Relaxed structures: amorphous Al0.9Zr0.1O0.94N0.4 on 4H-SiC

The learned potential PET-MAD made the insulator by melting and quenching. DFT then relaxed each cell, the stacks only partly.

A periodic stack with two interfaces, and hydrogen caps where the channel is cut (Al46C120H24N24O55Si120Zr5), relaxed in r2SCAN:
394
Lattice="9.2284 5.328 0 -9.2284 5.328 0 0 0 44.8527" pbc="T T T"
Si 1.53 2.649 0.041
Si -3.122 5.334 0.021
Si -0.087 5.344 -0.001
Si -1.517 8.002 -0.004
Si 0.027 10.629 0.011
Si -6.141 5.334 0.051
Si 1.544 7.955 0.054
C -3.069 1.784 0.606
C 0.012 1.75 0.622
C 3.083 1.783 0.638
C -4.633 4.435 0.625
C -1.584 4.432 0.623
C 1.489 4.436 0.607
C 4.584 4.451 0.589
C -3.079 7.131 0.599
C 3.083 7.082 0.6
C 1.559 9.748 0.637
C -1.531 9.769 0.6
C -0.013 7.109 0.654
Si -3.075 1.78 2.487
Si -0.002 1.77 2.511
Si 3.08 1.777 2.527
Si -4.616 4.434 2.513
Si -1.549 4.434 2.505
Si 1.527 4.439 2.507
Si 4.606 4.445 2.498
Si 7.694 4.441 2.505
Si -3.074 7.112 2.508
Si -0.005 7.104 2.527
Si 3.083 7.096 2.5
Si 1.545 9.763 2.527
C -1.538 0.888 3.142
C 1.538 0.888 3.142
C -6.152 3.552 3.142
C -3.076 3.552 3.142
C 0 3.552 3.142
C 3.076 3.552 3.142
C 6.152 3.552 3.142
C -4.614 6.216 3.142
C -1.538 6.216 3.142
C 1.538 6.216 3.142
C 4.614 6.216 3.142
C 0 8.88 3.142
Si -1.538 0.888 5.036
Si 1.538 0.888 5.036
Si -6.152 3.552 5.036
Si -3.076 3.552 5.036
Si 0 3.552 5.036
Si 3.076 3.552 5.036
Si 6.152 3.552 5.036
Si -4.614 6.216 5.036
Si -1.538 6.216 5.036
Si 1.538 6.216 5.036
Si 4.614 6.216 5.036
Si 0 8.88 5.036
C -3.076 1.776 5.666
C 0 1.776 5.666
C 3.076 1.776 5.666
C -7.69 4.44 5.666
C -4.614 4.44 5.666
C -1.538 4.44 5.666
C 1.538 4.44 5.666
C 4.614 4.44 5.666
C 7.69 4.44 5.666
C -3.076 7.104 5.666
C 0 7.104 5.666
C 3.076 7.104 5.666
Si -3.076 1.776 7.554
Si 0 1.776 7.554
Si 3.076 1.776 7.554
Si -7.69 4.44 7.554
Si -4.614 4.44 7.554
Si -1.538 4.44 7.554
Si 1.538 4.44 7.554
Si 4.614 4.44 7.554
Si 7.69 4.44 7.554
Si -3.076 7.104 7.554
Si 0 7.104 7.554
Si 3.076 7.104 7.554
C 0 0 8.178
C -4.614 2.664 8.178
C -1.538 2.664 8.178
C 1.538 2.664 8.178
C 4.614 2.664 8.178
C -6.152 5.328 8.178
C -3.076 5.328 8.178
C 0 5.328 8.178
C 3.076 5.328 8.178
C 6.152 5.328 8.178
C -1.538 7.992 8.178
C 1.538 7.992 8.178
Si 0 0 10.071
Si -4.614 2.664 10.071
Si -1.538 2.664 10.071
Si 1.538 2.664 10.071
Si 4.614 2.664 10.071
Si -6.152 5.328 10.071
Si -3.076 5.328 10.071
Si 0 5.328 10.071
Si 3.076 5.328 10.071
Si 6.152 5.328 10.071
Si -1.538 7.992 10.071
Si 1.538 7.992 10.071
C -3.076 1.776 10.702
C 0 1.776 10.702
C 3.076 1.776 10.702
C -7.69 4.44 10.702
C -4.614 4.44 10.702
C -1.538 4.44 10.702
C 1.538 4.44 10.702
C 4.614 4.44 10.702
C 7.69 4.44 10.702
C -3.076 7.104 10.702
C 0 7.104 10.702
C 3.076 7.104 10.702
H -3.076 1.776 11.772
H 0 1.776 11.772
H 3.076 1.776 11.772
H -7.69 4.44 11.772
H -4.614 4.44 11.772
H -1.538 4.44 11.772
H 1.538 4.44 11.772
H 4.614 4.44 11.772
H 7.69 4.44 11.772
H -3.076 7.104 11.772
H 0 7.104 11.772
H 3.076 7.104 11.772
H -3.076 1.776 15.632
H 0 1.776 15.632
H 3.076 1.776 15.632
H -7.69 4.44 15.632
H -4.614 4.44 15.632
H -1.538 4.44 15.632
H 1.538 4.44 15.632
H 4.614 4.44 15.632
H 7.69 4.44 15.632
H -3.076 7.104 15.632
H 0 7.104 15.632
H 3.076 7.104 15.632
C -3.076 1.776 16.702
C 0 1.776 16.702
C 3.076 1.776 16.702
C -7.69 4.44 16.702
C -4.614 4.44 16.702
C -1.538 4.44 16.702
C 1.538 4.44 16.702
C 4.614 4.44 16.702
C 7.69 4.44 16.702
C -3.076 7.104 16.702
C 0 7.104 16.702
C 3.076 7.104 16.702
Si 0 0 17.333
Si -4.614 2.664 17.333
Si -1.538 2.664 17.333
Si 1.538 2.664 17.333
Si 4.614 2.664 17.333
Si -6.152 5.328 17.333
Si -3.076 5.328 17.333
Si 0 5.328 17.333
Si 3.076 5.328 17.333
Si 6.152 5.328 17.333
Si -1.538 7.992 17.333
Si 1.538 7.992 17.333
C 0 0 19.227
C -4.614 2.664 19.227
C -1.538 2.664 19.227
C 1.538 2.664 19.227
C 4.614 2.664 19.227
C -6.152 5.328 19.227
C -3.076 5.328 19.227
C 0 5.328 19.227
C 3.076 5.328 19.227
C 6.152 5.328 19.227
C -1.538 7.992 19.227
C 1.538 7.992 19.227
Si -3.076 1.776 19.85
Si 0 1.776 19.85
Si 3.076 1.776 19.85
Si -7.69 4.44 19.85
Si -4.614 4.44 19.85
Si -1.538 4.44 19.85
Si 1.538 4.44 19.85
Si 4.614 4.44 19.85
Si 7.69 4.44 19.85
Si -3.076 7.104 19.85
Si 0 7.104 19.85
Si 3.076 7.104 19.85
C -3.076 1.776 21.738
C 0 1.776 21.738
C 3.076 1.776 21.738
C -7.69 4.44 21.738
C -4.614 4.44 21.738
C -1.538 4.44 21.738
C 1.538 4.44 21.738
C 4.614 4.44 21.738
C 7.69 4.44 21.738
C -3.076 7.104 21.738
C 0 7.104 21.738
C 3.076 7.104 21.738
Si -1.538 0.888 22.369
Si 1.538 0.888 22.369
Si -6.152 3.552 22.369
Si -3.076 3.552 22.369
Si 0 3.552 22.369
Si 3.076 3.552 22.369
Si 6.152 3.552 22.369
Si -4.614 6.216 22.369
Si -1.538 6.216 22.369
Si 1.538 6.216 22.369
Si 4.614 6.216 22.369
Si 0 8.88 22.369
C -1.538 0.888 24.262
C 1.538 0.888 24.262
C -6.152 3.552 24.262
C -3.076 3.552 24.262
C 0 3.552 24.262
C 3.076 3.552 24.262
C 6.152 3.552 24.262
C -4.614 6.216 24.262
C -1.538 6.216 24.262
C 1.538 6.216 24.262
C 4.614 6.216 24.262
C 0 8.88 24.262
Si 0 1.769 24.89
Si 3.078 1.787 24.891
Si -7.689 4.444 24.873
Si -4.614 4.441 24.881
Si -1.537 4.43 24.89
Si 1.54 4.44 24.896
Si 4.617 4.431 24.907
Si 7.686 4.437 24.916
Si -3.078 7.11 24.911
Si 0 7.106 24.892
Si 3.083 7.098 24.898
Si 6.158 7.099 24.892
C -7.675 4.442 26.744
C 0.004 1.743 26.768
C -3.059 1.77 26.778
C 3.077 1.801 26.778
C -1.527 4.417 26.775
C 1.533 4.444 26.785
C 4.617 4.42 26.793
C -4.612 4.452 26.774
C -3.073 7.111 26.823
C 0.013 7.116 26.791
C 3.104 7.094 26.792
C -1.544 9.758 26.846
Si -6.159 5.349 27.326
Si -1.504 2.628 27.43
Si -4.586 2.68 27.362
Si 1.506 2.664 27.404
Si -3.051 5.323 27.408
Si 0 5.339 27.359
Si -1.523 7.974 27.441
Si 1.584 8.003 27.386
Si 0.031 10.624 27.425
Si 4.606 2.669 27.498
Si 3.082 5.306 27.46
Si 6.115 5.328 27.454
O -4.425 2.668 29.03
O -0.117 5.33 29.02
O -6.163 5.52 29.002
O 1.646 8.13 28.979
N 1.425 2.665 29.136
N 3.178 5.237 29.15
N -3.064 5.311 29.121
O -1.496 7.901 29.148
N -1.433 2.571 29.207
N 6.081 5.398 29.229
N 0.088 10.583 29.187
N -4.676 7.932 29.317
Al -4.61 6.045 29.833
Al 7.74 6.077 29.821
Al 4.358 6.427 29.829
Al -2.775 3.661 29.941
Al -7.621 6.192 29.931
Al 2.822 3.611 29.994
Al 0.049 3.787 29.997
Al -1.249 6.268 30.242
Al 0.662 8.865 30.189
Zr -3.073 8.881 30.458
O -1.38 4.49 31.017
O 0.286 7.239 31.045
O -7.654 4.695 31.229
O 3.37 7.099 31.236
O 2.427 1.785 31.332
N 1.522 4.393 31.297
O -3.386 2.693 31.371
O 7.649 5.112 31.366
O -2.523 6.988 31.397
N -4.775 5.149 31.451
Al 1.728 6.31 31.682
Al -5.05 3.273 31.856
O 5.002 3.989 31.949
Al -6.447 5.472 32.328
O -0.538 2.117 32.436
Al -3.382 5.867 32.5
Al -2.217 2.852 32.691
Zr 1.397 3.024 32.819
Al 8.012 5.778 32.946
N -5.734 3.807 33.526
O 1.879 6.646 33.485
Al 4.699 3.443 33.551
N -2.747 4.38 33.619
O -7.313 6.354 33.635
O -4.359 6.926 33.638
O 3.018 3.97 33.854
N 6.639 6.704 33.883
O 0.425 4.358 34.248
O -1.02 9.849 34.217
Al -1.236 4.896 34.636
O -1.35 6.606 34.612
Al 2.423 8.049 34.62
Al -4.353 4.276 34.682
Al 1.992 5.237 34.746
Al -1.339 8.253 35.046
N 5.935 3.493 35.082
Al 6.709 5.21 35.145
Al -7.143 5.993 35.306
Al -4.128 7.158 35.442
Al -2.755 2.331 35.472
O -7.195 4.251 35.693
O -4.391 2.921 35.894
O -3.827 5.498 35.939
O 2.362 6.731 35.854
O -5.817 7.136 35.988
O -1.729 3.782 36.107
O 2.261 4.347 36.391
N 0.918 1.41 36.475
O -0.311 8.338 36.502
N 6.947 6.311 36.57
Al 2.204 2.69 36.967
Al -2.735 4.891 37.262
Al 2.556 5.803 37.403
Zr -0.766 1.875 37.461
Zr 1.116 9.758 37.636
Al 4.333 7.937 37.706
O -1.825 6.242 37.759
Al -0.372 7.12 37.857
O 0.939 5.833 38.313
N 4.076 6.216 38.287
N -3.708 3.94 38.533
N 2.756 8.735 38.459
O -0.362 0.368 38.725
O 1.784 3.083 38.678
O -6.489 5.952 38.743
O -0.864 3.437 38.92
O 0.259 8.381 38.902
Al -5.338 4.687 39.247
Al 0.664 4.359 39.37
Al 1.998 1.747 39.834
Al -2.445 3.449 39.88
Al 1.687 8.018 39.966
Al 4.476 6.155 40.07
Al -1.031 0.599 40.378
N -2.772 1.607 40.523
O 3.176 7.259 40.83
O 0.573 1.344 40.895
O 4.365 4.518 40.935
O -4.934 4.761 40.987
N 1.238 4.341 41.128
O -1.698 4.569 41.079
O 0.451 7.206 41.121
O -1.202 9.65 41.105
O 3.062 1.908 41.257
O -3.134 7.064 41.303
O 1.748 9.425 41.258
Zr 6.143 3.822 41.83
Al -5.817 3.426 41.959
Al 2.888 3.71 41.96
Al -4.643 6.28 42.062
Al 0.174 8.789 42.136
Al -0.36 3.807 42.17
Al 1.282 6.033 42.208
Al -1.859 6.063 42.161
Al -7.664 6.189 42.354
Al -2.993 1.808 42.459
N -1.428 2.599 43.077
N -4.547 2.69 43.065
O 2.749 5.2 43.143
N 6.153 5.349 43.129
N -0.264 5.428 43.142
O -1.424 8.018 43.146
O 1.589 2.536 43.224
O 4.523 2.724 43.153
O -6.132 5.452 43.198
O -3.263 5.541 43.229
O 0.303 10.476 43.208
O 1.499 7.847 43.252
Si -1.515 2.649 44.775
Si -4.604 2.659 44.757
Si 4.598 2.69 44.848
Si 3.022 5.315 44.815
Si 6.146 5.344 44.82
